Relaxed structures: V2S

Sheets with different numbers of (001) layers were taken from layered V2S, stacked as in the bulk. Each sheet stands free in vacuum, and its atoms and in-plane lattice relaxed.

A sheet of V2S (P4/nmm), 1 layer, relaxed in r2SCAN+D3(BJ) (our DFT code):
6
Lattice="3.0625 0 0 0 3.0625 0 0 0 19.4133" pbc="T T F"
S 0 1.531 6.536
V 1.531 0 7.517
V 0 1.531 9.022
V 1.531 0 10.391
V 0 1.531 11.896
S 1.531 0 12.877

A sheet of V2S (P4/nmm), 1 layer, relaxed in rVV10 (our DFT code):
6
Lattice="3.1035 0 0 0 3.1035 0 0 0 19.4133" pbc="T T F"
S 0 1.552 6.49
V 1.552 0 7.502
V 0 1.552 9.021
V 1.552 0 10.392
V 0 1.552 11.912
S 1.552 0 12.923

A sheet of V2S (P4/nmm), 1 layer, relaxed in LDA (CP2K):
6
Lattice="3.0256 0 0 0 3.0256 0 0 0 19.4133" pbc="T T F"
S 0 1.513 6.578
V 1.513 0 7.555
V 0 1.513 9.046
V 1.513 0 10.367
V 0 1.513 11.858
S 1.513 0 12.835

A sheet of V2S (P4/nmm), 2 layers, relaxed in r2SCAN+D3(BJ) (our DFT code):
12
Lattice="3.0617 0 0 0 3.0617 0 0 0 28.5901" pbc="T T F"
S 0 1.531 6.69
V 1.531 0 7.674
V 0 1.531 9.176
V 1.531 0 10.542
V 0 1.531 12.072
S 1.531 0 13.015
S 0 1.531 15.575
V 1.531 0 16.518
V 0 1.531 18.048
V 1.531 0 19.414
V 0 1.531 20.916
S 1.531 0 21.9

A sheet of V2S (P4/nmm), 2 layers, relaxed in rVV10 (our DFT code):
12
Lattice="3.1048 0 0 0 3.1048 0 0 0 28.5901" pbc="T T F"
S 0 1.552 6.49
V 1.552 0 7.501
V 0 1.552 9.02
V 1.552 0 10.389
V 0 1.552 11.927
S 1.552 0 12.913
S 0 1.552 15.677
V 1.552 0 16.663
V 0 1.552 18.201
V 1.552 0 19.57
V 0 1.552 21.089
S 1.552 0 22.101

A sheet of V2S (P4/nmm), 2 layers, relaxed in LDA (CP2K):
12
Lattice="3.0269 0 0 0 3.0269 0 0 0 28.5901" pbc="T T F"
S 0 1.513 6.861
V 1.513 0 7.839
V 0 1.513 9.327
V 1.513 0 10.646
V 0 1.513 12.181
S 1.513 0 13.107
S 0 1.513 15.483
V 1.513 0 16.409
V 0 1.513 17.944
V 1.513 0 19.263
V 0 1.513 20.751
S 1.513 0 21.729

A sheet of V2S (P4/nmm), 3 layers, relaxed in r2SCAN+D3(BJ) (our DFT code):
18
Lattice="3.0619 0 0 0 3.0619 0 0 0 37.7668" pbc="T T F"
S 0 1.531 6.849
V 1.531 0 7.834
V 0 1.531 9.336
V 1.531 0 10.702
V 0 1.531 12.233
S 1.531 0 13.173
S 0 1.531 15.731
V 1.531 0 16.675
V 0 1.531 18.203
V 1.531 0 19.564
V 0 1.531 21.092
S 1.531 0 22.036
S 0 1.531 24.594
V 1.531 0 25.534
V 0 1.531 27.065
V 1.531 0 28.43
V 0 1.531 29.933
S 1.531 0 30.917

A sheet of V2S (P4/nmm), 3 layers, relaxed in rVV10 (our DFT code):
18
Lattice="3.1052 0 0 0 3.1052 0 0 0 37.7668" pbc="T T F"
S 0 1.553 6.486
V 1.553 0 7.497
V 0 1.553 9.016
V 1.553 0 10.385
V 0 1.553 11.922
S 1.553 0 12.909
S 0 1.553 15.676
V 1.553 0 16.664
V 0 1.553 18.2
V 1.553 0 19.567
V 0 1.553 21.103
S 1.553 0 22.091
S 0 1.553 24.858
V 1.553 0 25.844
V 0 1.553 27.382
V 1.553 0 28.751
V 0 1.553 30.27
S 1.553 0 31.281

A sheet of V2S (P4/nmm), 3 layers, relaxed in LDA (CP2K):
18
Lattice="3.0275 0 0 0 3.0275 0 0 0 37.7668" pbc="T T F"
S 0 1.514 7.147
V 1.514 0 8.125
V 0 1.514 9.612
V 1.514 0 10.93
V 0 1.514 12.466
S 1.514 0 13.39
S 0 1.514 15.766
V 1.514 0 16.696
V 0 1.514 18.225
V 1.514 0 19.541
V 0 1.514 21.071
S 1.514 0 22.001
S 0 1.514 24.377
V 1.514 0 25.301
V 0 1.514 26.836
V 1.514 0 28.155
V 0 1.514 29.642
S 1.514 0 30.62
